Relaxed structures: I4/mmm Gd2BiO2(001) on Fm-3m Cu(100)

2 cells of Gd2BiO2(001) on 5 of Cu(100), with [110] along [01-3]; the film is strained by +2.8% and +2.8% in the plane and −1.3% along its normal. The learned potential PET-MAD placed the film on the substrate, for up to three pairs of terminations. DFT then relaxed up to 6 Å on each side of the interface, with the rest of the substrate held and the rest of the film rigid, and the same atoms of each slab alone.

The interface (4 Bi, 35 Cu, 8 Gd and 8 O atoms), relaxed in r2SCAN+rVV10:
55
Lattice="2.5239 5.0479 0 -5.0479 2.5239 0 0 0 38.4" pbc="T T F"
Cu -2.524 2.523 7.19
Cu 0 2.523 7.19
Cu -2.524 5.047 7.19
Cu 0 5.047 7.19
Cu -2.524 7.57 7.19
Cu -1.263 1.261 8.908
Cu -3.787 3.784 8.908
Cu -1.263 3.784 8.908
Cu 1.261 3.784 8.908
Cu -1.263 6.308 8.908
Cu 0.001 0.001 10.686
Cu -2.523 2.525 10.686
Cu 0.001 2.525 10.686
Cu -2.523 5.049 10.686
Cu 0.001 5.049 10.686
Cu -1.262 1.262 12.44
Cu -3.786 3.786 12.44
Cu -1.262 3.786 12.44
Cu 1.262 3.786 12.44
Cu -1.262 6.31 12.44
Cu 0.001 0.003 14.226
Cu -2.521 2.524 14.226
Cu 0.001 2.524 14.226
Cu -2.526 5.048 14.226
Cu 0 5.046 14.227
Cu -1.247 1.262 16.001
Cu -3.786 3.799 16.002
Cu -1.262 3.772 16
Cu 1.25 3.786 16.001
Cu -1.262 6.312 15.971
Cu -5.023 2.528 17.735
Cu -2.519 2.498 17.73
Cu -0.026 5.045 17.723
Cu -2.525 5.074 17.729
Cu 0.001 2.526 17.845
Gd -2.574 3.797 20.363
Gd 1.214 5.059 20.363
O -1.94 1.904 21.383
O -4.466 3.167 21.384
O -0.68 4.427 21.383
O -3.204 5.69 21.384
Gd -0.049 2.536 22.505
Gd -1.31 6.321 22.503
Bi -2.574 3.797 24.683
Bi 1.212 5.059 24.683
Gd -0.062 2.532 26.863
Gd -1.324 6.318 26.863
O -1.951 1.9 27.903
O -4.476 3.162 27.903
O -0.69 4.424 27.903
O -3.213 5.686 27.903
Gd -2.587 3.791 28.952
Gd 1.199 5.053 28.952
Bi -0.052 2.542 31.385
Bi -1.314 6.327 31.385

The strained slab of I4/mmm Gd2BiO2(001) alone (4 Bi, 8 Gd and 8 O atoms), relaxed in r2SCAN+rVV10:
20
Lattice="2.5239 5.0479 0 -5.0479 2.5239 0 0 0 24" pbc="T T F"
Gd -2.567 3.797 6.55
Gd 1.219 5.059 6.55
O -1.936 1.904 7.457
O -4.46 3.167 7.457
O -0.674 4.428 7.457
O -3.198 5.69 7.457
Gd -0.043 2.535 8.69
Gd -1.305 6.321 8.69
Bi -2.569 3.797 10.677
Bi 1.217 5.059 10.677
Gd -0.057 2.533 12.857
Gd -1.319 6.319 12.857
O -1.946 1.901 13.897
O -4.471 3.162 13.897
O -0.685 4.424 13.897
O -3.208 5.687 13.897
Gd -2.581 3.791 14.946
Gd 1.204 5.053 14.946
Bi -0.047 2.542 17.379
Bi -1.309 6.328 17.379

The interface (4 Bi, 35 Cu, 8 Gd and 8 O atoms), relaxed in r2SCAN+rVV10:
55
Lattice="2.5239 5.0479 0 -5.0479 2.5239 0 0 0 38.4" pbc="T T F"
Cu -2.524 2.523 7.605
Cu 0 2.523 7.605
Cu -2.524 5.047 7.605
Cu 0 5.047 7.605
Cu -2.524 7.57 7.605
Cu -1.263 1.261 9.323
Cu -3.787 3.784 9.323
Cu -1.263 3.784 9.323
Cu 1.261 3.784 9.323
Cu -1.263 6.308 9.323
Cu 0.001 0.001 11.101
Cu -2.523 2.525 11.101
Cu 0.001 2.525 11.101
Cu -2.523 5.049 11.101
Cu 0.001 5.049 11.101
Cu -1.262 1.262 12.855
Cu -3.786 3.786 12.855
Cu -1.262 3.786 12.855
Cu 1.262 3.786 12.855
Cu -1.262 6.31 12.855
Cu -5.042 2.535 14.625
Cu -2.53 2.513 14.625
Cu 0.007 2.526 14.635
Cu -2.524 5.048 14.626
Cu -0.007 5.045 14.636
Cu -1.262 1.262 16.394
Cu -3.771 3.778 16.419
Cu -1.299 3.777 16.395
Cu 1.298 3.794 16.395
Cu -1.277 6.317 16.419
Cu -0.039 2.562 18.076
Cu 0.039 5.009 18.076
Cu -2.525 5.048 18.248
Cu -0.002 0.006 18.255
Cu -2.523 2.517 18.257
Bi 0.836 1.697 20.319
Bi -0.838 5.868 20.319
Gd -1.902 3.155 22.523
Gd 1.899 4.406 22.522
O -1.263 1.256 23.543
O -0.001 3.78 23.539
O -3.788 2.518 23.582
O -2.526 5.043 23.577
Gd 0.623 1.89 24.683
Gd -0.627 5.671 24.683
Bi -1.895 3.149 26.778
Bi 1.891 4.411 26.778
Gd 0.628 1.885 28.763
Gd -0.634 5.671 28.763
O -1.259 1.256 29.979
O -3.785 2.516 29.981
O 0.001 3.779 29.981
O -2.521 5.042 29.979
Gd -1.892 3.149 30.844
Gd 1.894 4.411 30.844

The strained slab of I4/mmm Gd2BiO2(001) alone (4 Bi, 8 Gd and 8 O atoms), relaxed in r2SCAN+rVV10:
20
Lattice="2.5239 5.0479 0 -5.0479 2.5239 0 0 0 24" pbc="T T F"
Bi -0.561 6.458 6.484
Bi 0.374 1.544 6.639
Gd -1.911 3.13 9.113
Gd 1.914 4.436 9.096
O -0.001 3.795 10.119
O -2.524 5.053 10.129
O -1.267 1.258 10.18
O -3.79 2.524 10.195
Gd 0.633 1.913 11.252
Gd -0.638 5.665 11.263
Bi -1.893 3.148 13.391
Bi 1.893 4.41 13.391
Gd 0.629 1.884 15.376
Gd -0.633 5.67 15.376
O -1.258 1.254 16.593
O -3.784 2.515 16.594
O 0.002 3.777 16.594
O -2.52 5.04 16.593
Gd -1.891 3.147 17.457
Gd 1.895 4.409 17.457
